Relaxed structures: bilayer NbS2Br2

The layers stand free in vacuum.

One layer alone (4 Br, 2 Nb and 4 S atoms), relaxed in r2SCAN+rVV10:
10
Lattice="6.5632 -0.0091 0 -3.2258 5.7176 0 0 0 25.92" pbc="T T F"
S -1.032 3.007 14.204
Br 1.35 0.415 14.691
Br 2.107 3.803 14.692
S 4.705 1.584 15.375
Nb 0.297 2.453 16.235
Nb -2.164 3.894 16.236
S -0.009 4.755 17.096
Br 0.009 0.214 17.781
Br 2.589 2.536 17.78
S -0.835 3.341 18.267
